Relaxed structures: amorphous SiO2/HfO2 with an oxide layer of 75% Ho and 25% W

Each slab has the added oxide between SiO2 below and HfO2 above. Learned potentials melted, quenched and relaxed it. DFT then relaxed only its middle, for up to 12 steps.

A slab (Hf24Ho6O111Si24W2), relaxed in r2SCAN:
167
Lattice="10.5 0 0 0 10.5 0 0 0 29" pbc="T T F"
O 0.666 5.363 5.037
O 9.705 2.914 5.119
O 2.442 7.147 5.407
O 10.183 0.298 5.546
O 4.953 0.424 5.478
O 7.594 1.298 5.557
O 0.193 8.203 5.644
O 2.316 9.972 5.644
Si 9.18 1.547 5.896
Si 10.303 4.247 5.853
O 4.221 5.457 5.886
Si 0.956 6.766 5.861
O 5.508 2.968 6.013
O 4.506 8.368 6.106
Si 0.749 9.684 6.109
Si 6.073 1.426 6.16
O 6.653 5.391 6.151
Si 3.874 9.891 6.181
O 9.153 5.271 6.312
Si 3.725 6.947 6.343
Si 5.353 4.503 6.53
O 0.578 3.699 7.174
Si 7.882 5.614 7.156
O 9.308 1.839 7.494
O 0.909 6.389 7.46
O 6.154 0.969 7.726
O 0.769 9.697 7.743
O 3.804 10.355 7.745
O 7.91 7.113 7.807
O 3.369 6.848 7.939
O 5.13 4.514 8.151
Si 10.492 2.656 8.27
O 7.689 4.542 8.377
O 1.204 1.643 8.648
Si 2.011 6.292 8.646
Si 4.909 0.551 8.694
O 5.858 9.167 8.798
Si 6.884 7.919 8.985
Si 1.052 0.09 9.057
Si 6.311 4.918 9.246
O 2.134 4.839 9.371
O 6.171 6.518 9.533
O 9.706 2.812 9.696
O 1.447 7.265 9.837
O 2.336 10.147 9.94
O 10.28 0.157 10.057
O 4.853 1.174 10.108
O 7.889 8.488 10.175
O 7.967 0.732 10.612
Si 9.402 1.452 10.571
O 6.277 4.122 10.654
Si 2.404 4.48 10.939
O 3.805 3.74 11.073
Si 7.75 9.707 11.227
O 1.318 3.43 11.493
Si 1.465 7.264 11.462
Si 2.478 10.1 11.563
Si 5.234 0.715 11.665
O 2.287 5.867 11.825
O 6.27 9.999 11.835
Si 5.242 3.699 11.853
O 2.266 8.565 11.975
O 9.79 1.898 12.086
O 3.876 0.063 12.166
O 1.514 0.746 12.154
O 0.017 7.379 12.185
O 5.56 2.148 12.328
Si 0.851 2.194 12.403
O 8.716 9.331 12.485
O 5.078 4.595 13.156
Si 9.806 8.411 13.267
O 4.454 8.097 13.595
O 8.108 3.715 13.862
O 1.11 2.461 13.965
O 0.462 9.364 13.952
Ho 3.911 5.793 14.442
O 9.225 7.559 14.547
O 1.695 6.03 14.69
O 4.451 0.046 14.947
Hf 0.425 0.652 15.131
W 4.667 8.761 15.196
Ho 1.009 4.122 15.41
W 8.03 3.302 15.511
O 9.542 2.093 15.617
O 6.616 2.165 15.644
O 5.371 6.91 15.569
Ho 0.867 7.702 15.744
Ho 4.453 2.031 15.919
O 3.182 4.095 15.93
Ho 7.505 7.045 15.938
O 2.958 8.447 15.903
O 6.406 9.128 15.984
O 6.85 4.743 16.11
O 9.528 4.694 16.106
O 10.035 9.815 16.232
O 1.975 0.841 16.277
O 4.747 0.673 17.647
O 1.103 5.942 17.56
O 1.078 3.414 17.787
O 8.076 8.42 17.809
Ho 2.869 9.844 17.837
O 8.015 0.512 17.936
O 4.668 3.246 17.868
O 8.126 3.311 17.903
O 4.624 5.778 17.898
O 8.07 5.91 17.915
O 0.963 8.626 17.888
O 4.677 8.564 17.913
Hf 2.939 4.652 18.05
Hf 6.331 9.843 18.074
Hf 9.625 9.783 18.137
Hf 6.349 4.661 18.178
Hf 9.819 4.707 18.154
O 10.114 0.928 19.227
O 2.729 0.978 19.314
Hf 4.609 1.929 19.402
Hf 8.079 1.962 19.383
Hf 1.143 2.203 19.44
Hf 4.567 7.242 19.407
Hf 1.139 7.28 19.397
O 2.792 6.11 19.524
Hf 8.075 7.229 19.485
O 6.295 0.844 19.65
O 9.914 6.146 19.6
O 6.333 6.11 19.682
O 6.381 3.369 19.835
O 2.885 3.479 19.809
O 2.836 8.623 19.843
O 6.412 8.665 19.832
O 9.848 3.419 19.858
O 9.767 8.663 19.883
O 1.099 2.268 21.532
O 4.601 2.266 21.527
O 8.1 2.27 21.527
O 1.107 7.519 21.514
O 4.601 7.517 21.525
O 8.101 7.519 21.518
O 1.107 4.793 21.716
O 4.604 4.793 21.717
O 8.104 4.797 21.715
O 1.105 10.048 21.711
O 4.606 10.044 21.724
O 8.103 10.047 21.718
Hf 2.855 3.678 22.011
Hf 6.354 3.679 22.006
Hf 9.853 3.681 22.011
Hf 2.853 8.93 22.003
Hf 6.354 8.931 22.008
Hf 9.854 8.934 21.997
Hf 1.103 1.013 23.112
Hf 4.605 1.016 23.113
Hf 8.104 1.018 23.111
Hf 1.107 6.27 23.1
Hf 4.605 6.264 23.107
Hf 8.105 6.269 23.103
O 2.853 2.31 23.487
O 6.352 2.311 23.482
O 9.847 2.314 23.488
O 2.856 5.12 23.532
O 6.355 5.118 23.531
O 9.856 5.125 23.53
O 2.849 7.562 23.477
O 6.357 7.559 23.48
O 9.855 7.565 23.468
O 2.85 10.368 23.531
O 6.357 10.368 23.539
O 9.856 10.37 23.528

A slab (Hf24Ho6O111Si24W2), relaxed in r2SCAN:
167
Lattice="10.5 0 0 0 10.5 0 0 0 30" pbc="T T F"
O 9.567 7.525 5.328
O 6.724 8.22 5.307
O 1.742 6.793 5.784
O 4.538 7.1 5.828
Si 8.147 7.855 6.096
Si 5.357 8.448 6.245
Si 0.199 6.823 6.307
O 7.968 3.675 6.477
O 10.166 5.298 6.556
Si 3.17 6.574 6.556
O 4.016 9.436 6.587
O 6.979 1.038 6.769
O 5.403 3.307 6.757
O 3.407 5.007 6.808
O 7.877 6.436 6.941
O 8.493 9.266 6.878
Si 6.842 2.643 7.105
Si 8.683 5.002 7.162
O 6.141 8.973 7.602
Si 7.304 10.127 7.59
Si 4.506 4.257 7.724
O 0.11 7.643 7.709
O 3.148 7.397 7.961
Si 3.329 9.028 8.036
O 1.824 9.548 8.285
O 5.345 5.358 8.637
O 6.963 2.756 8.715
O 3.683 3.305 8.735
O 8.854 4.557 8.736
Si 0.592 8.653 8.872
O 7.638 0.006 9.117
O 9.391 1.949 9.362
O 4.172 9.455 9.352
O 10.077 9.801 9.356
Si 8.331 3.217 9.478
Si 9.038 0.409 9.799
O 1.028 7.695 10.059
Si 5.293 5.814 10.198
Si 3.585 3.467 10.406
O 4.18 6.974 10.384
Si 4.229 8.562 10.734
O 6.662 6.439 10.839
O 2.196 4.137 10.95
O 4.787 4.458 10.932
O 8.045 3.556 11.031
O 3.756 2.07 11.211
O 8.925 0.128 11.377
O 5.627 8.771 11.534
O 10.255 4.805 11.585
Si 1.478 7.952 11.58
O 2.864 8.824 11.62
Si 1.306 4.952 12.041
Si 6.652 7.586 12.041
O 1.77 6.487 12.13
Si 9.123 3.842 12.216
O 0.251 8.778 12.243
O 8.127 8.256 12.287
Si 9.272 9.398 12.392
O 9.831 2.419 12.652
Si 3.592 1.735 12.806
O 2.324 0.859 13.176
O 7.428 1.547 13.176
O 4.91 0.962 13.383
O 6.157 6.816 13.376
Si 8.987 1.407 13.602
O 3.593 3.208 13.611
O 8.486 4.434 13.588
O 1.334 4.502 13.604
O 9.336 10.304 13.761
O 4.408 8.727 14.06
Si 6.232 1.349 14.253
O 1.501 7.903 14.567
Ho 2.529 9.813 14.604
Ho 6.613 4.74 14.651
O 4.25 5.643 14.706
O 5.935 2.73 15.05
W 2.736 4.104 15.003
O 9.161 1.94 15.124
W 4.886 7.335 15.052
O 6.658 0.261 15.402
O 1.513 2.828 15.44
Ho 9.949 4.035 15.529
Si 1.055 7.013 15.805
O 1.901 5.567 15.886
O 10.05 6.344 15.891
O 6.472 6.964 15.874
O 3.199 0.667 16.219
O 3.713 3.626 16.438
O 7.866 4.554 16.407
O 0.322 0.177 16.493
Hf 8.685 0.445 16.549
O 3.976 7.934 16.482
O 8.874 8.953 16.799
Ho 5.256 1.181 17.079
Hf 1.63 1.513 17.15
Ho 8.339 6.87 17.138
O 1.344 7.966 17.118
O 7.436 1.773 17.4
O 10.489 3.071 17.465
Hf 7.184 3.642 18.268
Hf 0.051 9.169 18.288
Hf 3.199 8.426 18.423
O 4.915 9.859 18.41
O 5.395 2.733 18.539
O 9.322 0.311 18.57
Ho 3.752 4.191 18.605
O 5.847 5.264 18.6
O 1.83 10.322 18.591
O 3.483 6.479 18.694
O 2.558 2.23 18.847
O 8.74 5.28 18.785
O 1.604 4.807 19.005
O 9.359 7.76 19.027
Hf 10.327 3.932 19.279
O 1.523 8.055 19.63
O 8.402 2.896 19.699
O 6.835 7.842 20.154
Hf 1.922 0.976 20.349
Hf 1.971 6.273 20.314
Hf 5.399 6.362 20.252
O 4.218 8.095 20.313
Hf 5.497 9.652 20.295
Hf 9.004 1.112 20.388
O 0.313 2.365 20.403
Hf 8.61 6.585 20.436
O 7.257 0.066 20.82
O 0.015 5.525 20.83
O 0.186 10.392 20.841
O 3.712 0.111 20.868
O 3.721 5.192 20.854
O 7.11 5.339 20.922
O 1.924 1.263 22.52
O 5.435 1.264 22.517
O 8.929 1.27 22.517
O 1.932 6.513 22.512
O 5.427 6.515 22.515
O 8.928 6.518 22.512
O 1.929 3.983 22.708
O 5.428 3.986 22.705
O 8.928 3.99 22.712
O 1.927 9.236 22.709
O 5.428 9.237 22.714
O 8.927 9.241 22.708
Hf 0.18 5.102 22.995
Hf 3.679 5.101 22.995
Hf 7.177 5.104 22.995
Hf 3.677 10.35 23
Hf 0.177 10.355 23.001
Hf 7.178 10.356 23.002
Hf 1.927 2.517 24.103
Hf 5.429 2.518 24.099
Hf 8.928 2.518 24.104
Hf 1.927 7.763 24.098
Hf 5.427 7.765 24.101
Hf 8.927 7.768 24.097
O 0.175 1.222 24.478
O 3.68 1.221 24.47
O 7.182 1.223 24.477
O 0.179 3.665 24.526
O 3.679 3.663 24.525
O 7.176 3.666 24.524
O 0.18 6.471 24.466
O 3.678 6.469 24.47
O 7.177 6.472 24.469
O 0.176 8.913 24.525
O 3.675 8.911 24.528
O 7.178 8.914 24.527

A slab (Hf24Ho6O111Si24W2), relaxed in r2SCAN:
167
Lattice="10.5 0 0 0 10.5 0 0 0 30" pbc="T T F"
O 8.241 4.316 5.404
O 5.349 4.508 5.537
O 0.232 5.026 5.524
O 10.277 2.437 5.926
O 2.716 5.594 5.937
O 0.695 7.567 5.994
Si 9.689 3.949 6.11
Si 6.854 4.629 6.219
O 0.072 10.287 6.172
Si 1.188 6.043 6.341
O 8.18 1.117 6.366
O 2.595 9.152 6.353
Si 3.985 4.705 6.463
O 5.634 1.477 6.586
Si 9.772 1.103 6.724
O 3.477 3.138 6.701
O 6.851 6.189 6.729
Si 0.996 9.025 6.661
O 5.046 8.304 7.165
Si 7.044 1.832 7.281
Si 4.295 1.884 7.398
O 6.988 3.467 7.37
Si 3.743 9.258 7.502
O 3.729 0.395 7.716
O 9.613 4.097 7.737
O 4.532 5.652 7.713
Si 5.669 6.847 7.668
O 0.929 5.877 7.952
O 0.747 9.041 8.271
O 9.845 1.242 8.376
O 7.288 1.22 8.777
O 4.702 2.615 8.783
Si 10.188 5.199 8.775
O 8.363 9.153 8.789
O 3.22 8.6 8.895
Si 8.609 0.283 9.101
O 8.946 6.193 9.06
O 6.398 7.083 9.093
Si 7.98 7.536 9.424
Si 1.77 8.97 9.553
O 0.244 4.546 10.148
O 1.945 10.426 10.205
Si 4.377 2.561 10.353
O 2.768 2.35 10.559
O 8.826 0.441 10.71
O 1.268 8.007 10.734
O 7.993 7.794 10.967
O 5.134 1.307 11.091
O 4.728 3.933 11.165
Si 2.046 1.087 11.287
O 2.454 5.239 11.353
Si 0.888 4.962 11.571
O 0.561 1.458 11.752
O 8.827 3.015 11.805
Si 9.423 1.546 11.858
O 0.065 6.266 12.12
Si 3.715 4.69 12.182
Si 0.684 7.811 12.27
Ho 7.914 9.35 12.299
O 3.073 0.693 12.548
Si 4.724 0.811 12.595
O 10.074 8.911 12.66
O 0.652 3.999 12.874
O 4.35 5.939 12.977
O 8.908 0.709 13.137
O 5.573 10.02 13.087
O 3.163 3.621 13.328
Ho 8.981 4.524 13.349
O 8.214 6.502 13.394
O 1.789 7.761 13.442
O 5.248 2.023 13.592
O 7.986 2.773 14.437
O 5.935 4.545 14.361
O 0.602 1.89 14.507
Si 5.018 5.938 14.461
O 7.804 9.206 14.517
W 1.807 3.157 14.552
O 5.865 7.315 14.664
Ho 9.963 10.106 14.684
W 6.337 2.771 14.922
Hf 8.195 7.235 15.104
Hf 5.796 9.404 15.159
Ho 1.599 6.841 15.345
O 10.063 7.852 15.346
O 1.19 4.586 15.4
O 8.575 5.291 15.73
O 4.006 5.728 15.703
O 3.934 9.892 15.661
O 6.147 1.099 15.847
O 2.894 2.279 15.79
O 9.005 0.449 16.498
O 6.502 3.563 16.633
O 1.073 10.461 16.6
Hf 2.952 0.529 16.93
O 6.494 8.538 16.877
O 1.613 7.688 17.248
Si 10.227 0.37 17.515
Hf 8.551 4.738 17.604
Ho 4.897 4.832 17.714
Ho 6.667 1.642 17.972
O 0.003 4.263 18.004
O 2.819 4.208 18.127
O 0.048 1.671 18.337
O 4.243 9.85 18.347
O 9.319 6.549 18.41
O 4.932 2.75 18.611
O 8.231 2.962 18.627
O 4.51 6.816 18.582
O 9.934 9.611 18.586
O 7.024 5.479 18.731
Hf 0.468 7.776 18.749
Hf 5.731 8.504 18.683
Si 1.385 4.503 18.774
O 2.532 1.066 18.927
O 6.952 10.357 19.14
O 1.452 5.989 19.459
Hf 9.836 2.769 19.832
Hf 3.43 2.803 19.948
O 1.369 3.403 19.999
O 1.957 8.424 19.982
O 7.146 8.049 20.065
Hf 3.207 10.03 20.114
Hf 8.263 6.362 20.165
Hf 3.287 6.645 20.163
Hf 8.502 9.736 20.184
O 4.084 4.744 20.537
O 9.397 4.688 20.611
O 9.622 8.007 20.624
O 4.435 8.336 20.632
O 9.462 1.002 20.678
O 4.303 1.145 20.74
O 3.093 2.906 22.295
O 8.342 2.899 22.296
O 3.092 6.401 22.295
O 8.341 6.403 22.295
O 3.091 9.9 22.294
O 8.341 9.902 22.296
O 0.372 2.901 22.491
O 5.62 2.901 22.493
O 0.37 6.397 22.492
O 5.62 6.403 22.49
O 0.368 9.899 22.492
O 5.621 9.902 22.492
Hf 4.509 1.151 22.776
Hf 9.757 1.151 22.778
Hf 9.757 4.648 22.778
Hf 4.507 4.652 22.778
Hf 9.756 8.148 22.777
Hf 4.507 8.152 22.777
Hf 1.845 2.9 23.881
Hf 7.094 2.901 23.882
Hf 1.844 6.398 23.881
Hf 7.093 6.401 23.88
Hf 1.843 9.899 23.879
Hf 7.095 9.901 23.883
O 3.141 1.152 24.247
O 8.388 4.652 24.25
O 0.699 1.151 24.304
O 5.949 1.15 24.307
O 8.391 1.154 24.253
O 0.697 4.649 24.308
O 3.14 4.654 24.254
O 5.947 4.652 24.305
O 0.7 8.149 24.302
O 3.141 8.15 24.252
O 5.95 8.153 24.304
O 8.392 8.151 24.254

A slab (Hf24Ho6O111Si24W2), relaxed in r2SCAN:
167
Lattice="10.5 0 0 0 10.5 0 0 0 29" pbc="T T F"
O 6.974 1.133 5.019
O 1.548 0.157 5.243
O 4.211 0.313 5.2
O 9.504 0.503 5.209
O 8.792 3.213 5.209
Si 8.408 1.641 5.608
O 10.424 8.464 5.737
Si 5.689 0.572 5.87
Si 2.854 0.858 5.915
O 9.564 5.928 5.857
Si 0.152 10.073 5.903
O 3.076 2.492 5.99
O 7.142 5.053 6.136
Si 8.686 4.574 6.154
O 6.045 9.573 6.364
Si 9.586 7.378 6.634
O 8.088 7.968 6.734
O 4.683 4.481 6.753
O 5.433 1.809 6.906
Si 4.251 2.934 7.052
O 8.391 1.663 7.243
Si 5.97 5.375 7.2
O 5.741 6.997 7.279
Si 6.633 8.383 7.277
O 2.651 0.529 7.526
O 0.215 10.229 7.538
O 0.504 2.255 7.581
O 9.149 4.119 7.648
Si 9.465 2.589 8.044
Si 1.196 0.878 8.16
O 10.138 7.206 8.168
O 3.826 2.789 8.592
O 6.43 4.784 8.635
O 6.766 9.087 8.719
O 3.976 6.267 9.426
O 6.47 2.113 9.508
O 9.13 2.219 9.588
O 1.251 0.731 9.711
Si 4.893 2.335 9.73
Si 10.44 7.638 9.692
Si 5.23 5.275 9.839
O 9.507 8.992 9.762
O 1.6 7.668 9.876
Si 7.885 9.11 10.032
O 3.913 8.969 10.123
Si 3.172 7.513 10.255
O 4.332 1.042 10.43
Si 7.799 1.724 10.405
O 4.855 3.804 10.532
O 7.706 0.117 10.629
O 9.887 6.642 10.843
O 7.618 7.854 11.057
Si 3.952 10.191 11.216
Si 1.375 1.028 11.271
O 5.697 5.953 11.255
O 1.999 2.563 11.386
O 7.695 2.605 11.771
O 3.474 7.201 11.832
O 2.485 10.453 11.846
Si 8.615 6.763 11.91
O 10.303 3.744 12.076
O 0.125 0.716 12.161
O 8.024 5.25 12.231
Ho 6.058 3.962 12.479
Si 4.854 6.699 12.517
O 4.906 10.053 12.509
Si 1.357 3.497 12.553
O 1.986 4.962 12.88
O 5.123 2.097 13.225
W 8.94 3.497 13.338
O 9.058 7.373 13.333
O 4.436 5.355 13.432
O 5.815 7.552 13.398
O 9.253 1.903 13.904
O 1.419 2.636 13.916
Ho 0.777 0.469 14.227
W 4.904 0.563 14.171
O 7.235 3.773 14.248
Si 2.906 5.453 14.176
O 9.887 4.391 14.603
O 2.697 6.976 14.661
O 3.277 10.363 14.674
O 6.242 10.113 14.831
Ho 9.987 7.31 15.248
Ho 6.668 7.84 15.324
O 2.724 4.387 15.351
O 0.953 9.002 15.384
O 4.958 1.712 15.767
Hf 0.891 3.631 15.816
O 8.528 9.025 15.758
Hf 2.854 8.662 15.944
O 0.676 1.558 16.021
Hf 6.336 3.168 16.035
O 7.87 1.914 16.158
O 8.178 6.356 16.241
O 4.76 7.869 16.392
O 0.566 5.72 16.451
O 5.622 5.02 16.618
Hf 8.149 0.118 16.839
O 2.938 10.181 17.536
O 0.026 3.296 17.679
Hf 4.651 6.268 17.8
O 2.535 7.721 17.758
Si 8.175 6.434 17.863
O 6.576 10.121 17.931
O 2.896 2.481 18.042
O 6.205 2.676 17.957
O 2.895 5.24 18.035
Ho 4.632 1.131 18.108
Ho 1.117 1.169 18.09
Hf 1.159 6.29 18.244
O 6.726 7.192 18.171
O 9.616 7.266 18.2
O 9.551 10.425 18.227
O 8.185 5.049 18.781
O 4.918 5.002 19.423
Hf 2.878 9.066 19.396
Hf 9.928 3.657 19.505
Hf 2.98 3.806 19.48
Hf 6.216 8.829 19.468
Hf 9.988 8.924 19.538
Hf 6.456 3.745 19.552
O 1.2 10.12 19.643
O 0.981 4.973 19.703
O 4.559 7.623 19.705
O 4.59 10.137 19.684
O 1.121 7.661 19.927
O 1.038 2.439 19.997
O 4.672 2.529 20.014
O 8.19 2.644 20.014
O 8.112 8.297 20.057
O 2.872 3.686 21.634
O 6.383 3.684 21.636
O 9.88 3.686 21.637
O 2.875 8.933 21.628
O 6.384 8.933 21.63
O 9.878 8.934 21.629
O 2.874 1.157 21.828
O 6.38 1.156 21.826
O 9.876 1.157 21.831
O 2.878 6.406 21.829
O 6.376 6.404 21.825
O 9.875 6.405 21.829
Hf 1.125 2.273 22.12
Hf 4.627 2.27 22.113
Hf 8.128 2.274 22.118
Hf 1.125 7.52 22.111
Hf 4.628 7.52 22.113
Hf 8.127 7.522 22.111
Hf 2.875 4.934 23.22
Hf 6.376 4.936 23.219
Hf 9.876 4.935 23.222
Hf 2.875 10.181 23.215
Hf 6.378 10.185 23.215
Hf 9.876 10.182 23.216
O 1.125 0.828 23.646
O 4.627 0.829 23.638
O 8.126 0.831 23.645
O 1.128 3.638 23.596
O 4.623 3.639 23.584
O 8.131 3.64 23.595
O 1.125 6.081 23.643
O 4.628 6.082 23.646
O 8.123 6.083 23.643
O 1.129 8.885 23.585
O 4.628 8.888 23.584
O 8.13 8.888 23.587

A slab (Hf24Ho6O111Si24W2), relaxed in r2SCAN:
167
Lattice="10.5 0 0 0 10.5 0 0 0 30" pbc="T T F"
O 3.003 5.303 5.425
O 2.218 7.992 5.458
O 0.328 6.162 5.658
O 0.389 10.054 5.695
O 3.007 0.001 5.988
O 3.948 2.685 5.979
Si 1.937 6.441 5.963
O 8.006 0.011 6.116
O 5.602 4.932 6.205
O 9.13 8.247 6.184
Si 1.809 9.397 6.22
Si 4.059 4.326 6.271
O 8.254 5.712 6.423
Si 9.542 6.713 6.536
Si 9.46 9.825 6.479
Si 3.913 1.186 6.697
O 5.473 0.71 6.853
Si 6.841 5.403 7.202
Si 6.946 0.243 7.359
O 2.064 6.485 7.588
O 3.537 4.511 7.752
O 1.465 8.93 7.783
O 6.519 6.773 8.026
O 9.767 10.467 7.969
O 3.166 1.264 8.143
O 10.076 6.903 8.063
O 6.835 9.361 8.229
O 7.665 1.368 8.311
O 7.048 4.171 8.258
Si 1.074 7.456 8.424
O 0.74 4.765 8.73
Si 2.384 4.892 8.757
Si 9.141 1.09 8.985
Si 6.793 7.977 9.085
O 10.055 2.446 9.221
O 5.105 2.555 9.231
O 2.307 3.239 9.282
Si 3.564 2.134 9.447
Si 6.338 3.59 9.622
Si 0.659 3.441 9.695
O 5.262 8.049 9.72
O 2.945 5.628 10.05
O 1.359 7.574 9.979
O 9.088 0.419 10.447
O 7.604 3.002 10.446
O 7.691 7.746 10.445
O 5.586 4.626 10.588
O 3.09 1.724 10.89
O 3.952 9.935 10.919
Si 2.325 6.764 11.022
Si 4.687 8.535 11.136
O 0.733 3.721 11.214
O 3.515 7.557 11.681
Si 3.299 0.511 11.931
Si 8.097 3.394 11.966
O 9.068 4.703 12.05
Si 8.835 0.643 12.057
Si 7.181 7.594 12.091
O 1.334 6.235 12.175
O 5.871 8.606 12.224
Si 5.671 4.787 12.251
O 6.514 6.161 12.333
O 9.095 2.226 12.436
O 7.392 0.273 12.542
O 1.906 0.071 12.552
O 6.742 3.648 12.786
W 0.345 4.814 12.787
O 4.415 0.992 12.968
O 4.3 4.638 12.993
O 9.877 10.322 12.974
O 8.136 7.962 13.322
O 1.375 3.717 13.659
Si 0.808 10.314 13.761
O 10.157 5.537 14.26
O 0.968 8.811 14.329
Ho 7.398 9.768 14.435
Si 4.443 0.884 14.578
O 0.841 1.026 14.842
Ho 3.301 4.515 14.925
O 3.17 6.601 14.971
O 5.976 0.902 15.082
O 3.397 10.264 15.065
O 3.854 2.226 15.308
Ho 9.618 7.298 15.56
Hf 2.35 8.18 15.731
O 7.801 2.804 15.985
Ho 9.754 3.708 16
O 8.888 9.435 16.008
Hf 2.221 1.336 16.297
O 1.621 3.437 16.407
O 4.955 4.275 16.443
O 8.772 5.531 16.477
O 0.919 7.157 16.532
O 6.439 9.315 16.56
Hf 6.091 2.433 16.661
O 1.64 9.904 16.953
O 4.021 8.421 17.056
O 4.479 0.601 17.518
W 5.165 9.489 17.837
Hf 8.325 10.085 17.831
O 6.957 1.131 18.098
O 9.895 3.517 18.136
O 9.815 0.909 18.313
O 2.11 1.421 18.322
Hf 4.801 5.028 18.268
O 3.117 6.202 18.331
O 6.382 6.32 18.419
Ho 1.375 4.669 18.473
O 6.211 3.507 18.558
Ho 8.265 5.037 18.58
O 10.174 6.05 18.7
O 9.647 8.925 18.846
Hf 0.907 10.209 18.75
O 6.873 9.116 18.98
O 3.506 3.727 19.085
O 4.578 8.671 19.565
O 1.521 8.578 19.765
Hf 9.892 2.331 19.913
Hf 6.693 2.054 19.999
Hf 2.851 2.154 20.047
Hf 3.044 7.292 20.004
Hf 10.237 7.387 20.026
Hf 6.4 7.464 20.041
O 1.132 3.345 20.173
O 8.238 3.449 20.193
O 4.774 1.32 20.445
O 8.24 6.587 20.414
O 1.168 0.796 20.526
O 8.271 0.896 20.518
O 1.399 6.156 20.544
O 4.797 6.178 20.5
O 10.023 7.392 22.149
O 3.017 2.143 22.168
O 6.513 2.144 22.164
O 10.015 2.146 22.165
O 3.017 7.391 22.151
O 6.52 7.395 22.151
O 6.518 4.865 22.343
O 10.019 4.864 22.349
O 3.02 4.862 22.351
O 3.018 10.116 22.355
O 6.517 10.118 22.359
O 10.02 10.118 22.353
Hf 1.268 0.732 22.647
Hf 8.269 0.733 22.648
Hf 1.27 5.979 22.631
Hf 4.769 5.981 22.63
Hf 8.269 5.982 22.629
Hf 4.767 0.733 22.651
Hf 3.019 3.397 23.75
Hf 6.518 3.4 23.745
Hf 10.017 3.398 23.747
Hf 3.018 8.64 23.739
Hf 6.519 8.642 23.741
Hf 10.02 8.641 23.737
O 1.264 2.099 24.122
O 4.77 2.102 24.125
O 8.266 2.104 24.12
O 1.268 7.343 24.107
O 4.772 7.348 24.102
O 8.271 7.349 24.102
O 1.269 4.542 24.165
O 4.77 4.546 24.165
O 8.265 4.548 24.163
O 1.268 9.785 24.169
O 4.765 9.789 24.174
O 8.271 9.79 24.169
